Relaxed crystal structures

ZnMoN2 (P63mc), relaxed in r2SCAN+rVV10:
{"group": "P6_3mc", "cell": {"a": 2.907, "c": 11.394}, "sites": [["Zn", "2b", "1/3", "2/3", 0], ["Mo", "2b", "1/3", "2/3", 0.2294], ["N", "2b", "1/3", "2/3", 0.6123], ["N", "2b", "1/3", "2/3", 0.8357]]}

Zn(NO3)2 (R-3), relaxed in r2SCAN+rVV10:
{"group": "R-3", "cell": {"a": 4.686, "c": 15.135}, "sites": [["Zn", "3b", 0, 0, 0.5], ["N", "6c", 0, 0, 0.2439], ["O", "18f", 0.2641, -0.0058, 0.2446]]}

Zn(NO2)F3 (P63/m), relaxed in r2SCAN+rVV10:
{"group": "P6_3/m", "cell": {"a": 6.1, "c": 5.376}, "sites": [["Zn", "2b", 0, 0, 0], ["F", "6h", 0.2607, 0.2392, 0.25], ["N", "2c", "1/3", "2/3", 0.25], ["O", "4f", "1/3", "2/3", 0.4579]]}

ZnAlNOF6 (Imma), relaxed in r2SCAN+rVV10:
{"group": "Imma", "cell": {"a": 6.983, "b": 6.859, "c": 10.137}, "sites": [["Zn", "4a", 0, 0, 0], ["Al", "4c", 0.25, 0.25, 0.25], ["F", "4e", 0, 0.25, 0.9187], ["F", "4e", 0, 0.25, 0.2681], ["F", "16j", 0.2345, 0.0647, 0.1241], ["N", "4e", 0, 0.25, 0.6349], ["O", "4e", 0, 0.25, 0.5295]]}

ZnAlNOF6 (C2/m), relaxed in r2SCAN+rVV10:
{"group": "C2/m", "cell": {"a": 12.134, "b": 7.009, "c": 7.199, "beta": 126.1}, "sites": [["Zn", "2a", 0, 0, 0], ["Zn", "2c", 0, 0, 0.5], ["Al", "4e", 0.25, 0.25, 0], ["N", "4i", 0.3033, 0, 0.475], ["O", "4i", 0.3676, 0, 0.661], ["F", "4i", 0.1052, 0, 0.3545], ["F", "4i", 0.2971, 0, 0.0465], ["F", "8j", 0.1247, 0.2084, 0.0498], ["F", "8j", 0.1265, 0.2095, 0.6971]]}

ZnAlNOF6 (Pnma), relaxed in r2SCAN+rVV10:
{"group": "Pnma", "cell": {"a": 7.041, "b": 7.019, "c": 9.421}, "sites": [["Zn", "4c", 0.2024, 0.25, 0.2727], ["Al", "4a", 0, 0, 0], ["N", "4c", 0.4163, 0.25, 0.9206], ["O", "4c", 0.5581, 0.25, 0.877], ["F", "4c", 0.0423, 0.25, 0.9658], ["F", "4c", 0.4307, 0.25, 0.1402], ["F", "8d", 0.1077, 0.0201, 0.1701], ["F", "8d", 0.2287, 0.5559, 0.9235]]}

ZnAlNOF6 (Pnma), relaxed in r2SCAN:
{"group": "Pnma", "cell": {"a": 7.195, "b": 7.032, "c": 9.615}, "sites": [["Zn", "4c", 0.2141, 0.25, 0.2701], ["Al", "4a", 0, 0, 0], ["N", "4c", 0.4051, 0.25, 0.9354], ["O", "4c", 0.5378, 0.25, 0.8824], ["F", "4c", 0.0303, 0.25, 0.9583], ["F", "4c", 0.4457, 0.25, 0.1447], ["F", "8d", 0.1203, 0.0306, 0.1601], ["F", "8d", 0.2187, 0.5528, 0.9147]]}

ZnAlNOF6 (C2/m), relaxed in r2SCAN:
{"group": "C2/m", "cell": {"a": 12.212, "b": 7.028, "c": 7.279, "beta": 126.27}, "sites": [["Zn", "2a", 0, 0, 0], ["Zn", "2c", 0, 0, 0.5], ["Al", "4e", 0.25, 0.25, 0], ["N", "4i", 0.3001, 0, 0.4746], ["O", "4i", 0.3635, 0, 0.659], ["F", "4i", 0.1044, 0, 0.3534], ["F", "4i", 0.2982, 0, 0.0483], ["F", "8j", 0.1252, 0.2067, 0.0486], ["F", "8j", 0.1271, 0.207, 0.6996]]}

ZnGaNOF6 (Pnma), relaxed in r2SCAN+rVV10:
{"group": "Pnma", "cell": {"a": 7.12, "b": 7.263, "c": 9.574}, "sites": [["Zn", "4c", 0.2027, 0.25, 0.2751], ["Ga", "4a", 0, 0, 0], ["N", "4c", 0.4134, 0.25, 0.9288], ["O", "4c", 0.5525, 0.25, 0.8838], ["F", "4c", 0.0453, 0.25, 0.9528], ["F", "4c", 0.429, 0.25, 0.1434], ["F", "8d", 0.1102, 0.0287, 0.1742], ["F", "8d", 0.2372, 0.5614, 0.9246]]}

ZnN2O2F4 (C2/m), relaxed in r2SCAN+rVV10:
{"group": "C2/m", "cell": {"a": 12.839, "b": 4.167, "c": 3.935, "beta": 97.1}, "sites": [["Zn", "2a", 0, 0, 0], ["N", "4i", 0.3337, 0, 0.1661], ["O", "4i", 0.3466, 0, 0.444], ["F", "2b", 0, 0.5, 0], ["F", "2c", 0, 0, 0.5], ["F", "4i", 0.1589, 0, 0.0362]]}

ZnN2O2F4 (P21/c), relaxed in r2SCAN+rVV10:
{"group": "P2_1/c", "cell": {"a": 3.068, "b": 10.941, "c": 6.363, "beta": 100.6}, "sites": [["Zn", "2a", 0, 0, 0], ["F", "4e", 0.5864, 0.0371, 0.1985], ["F", "4e", -0.0743, 0.18, 0.8894], ["N", "4e", 0.3557, 0.2825, 0.0682], ["O", "4e", 0.3068, 0.3751, 0.006]]}

ZnN2O2F4 (Pmmn), relaxed in r2SCAN+rVV10:
{"group": "Pmmn", "origin": 2, "cell": {"a": 12.726, "b": 4.165, "c": 3.941}, "sites": [["Zn", "2a", 0.25, 0.25, 0.11], ["F", "2a", 0.25, 0.25, 0.6034], ["F", "2b", 0.25, 0.75, 0.0898], ["F", "4f", 0.4087, 0.25, 0.0744], ["N", "4f", 0.584, 0.25, 0.1352], ["O", "4f", 0.5963, 0.25, 0.4079]]}
